Relaxed structures: MgTe/AlSb on In0.375Al0.625Sb(110)

Each layer is strained to the substrate's lattice, and an alloy is one quasirandom cell.

Bulk MgTe, strained in its (110) plane (MgTe), relaxed in r2SCAN+rVV10:
{"group": "Imm2", "cell": {"a": 4.455, "b": 4.668, "c": 6.3}, "sites": [["Mg", "2b", 0, 0.5, 0.0047], ["Te", "2a", 0, 0, 0.2453]]}

A superlattice of the two layers (8 Al, 8 Mg, 8 Sb and 8 Te atoms), relaxed in r2SCAN:
32
Lattice="4.4548 0 0 0 6.3 0 0 0 35.8936" pbc="T T T"
Te 2.227 4.586 1.145
Mg 0 6.279 1.145
Te 0 1.432 3.525
Mg 2.227 3.064 3.499
Te 2.227 4.602 5.822
Mg 0 6.237 5.855
Te 0 1.466 8.178
Mg 2.227 3.1 8.163
Te 2.227 4.616 10.493
Mg 0 6.25 10.507
Te 0 1.452 12.848
Mg 2.227 3.087 12.815
Te 2.227 4.582 15.146
Mg 0 6.214 15.172
Te 0 1.436 17.525
Mg 2.227 3.129 17.526
Sb 2.227 4.823 19.733
Al 0 0.007 19.816
Sb 0 1.711 21.88
Al 2.227 3.255 21.895
Al 0 0.086 24.034
Sb 2.227 4.838 24.059
Sb 0 1.683 26.195
Al 2.227 3.23 26.211
Al 0 0.08 28.353
Sb 2.227 4.833 28.369
Sb 0 1.688 30.505
Al 2.227 3.236 30.53
Al 0 0.105 32.669
Sb 2.227 4.861 32.684
Al 2.227 3.157 34.748
Sb 0 1.673 34.831
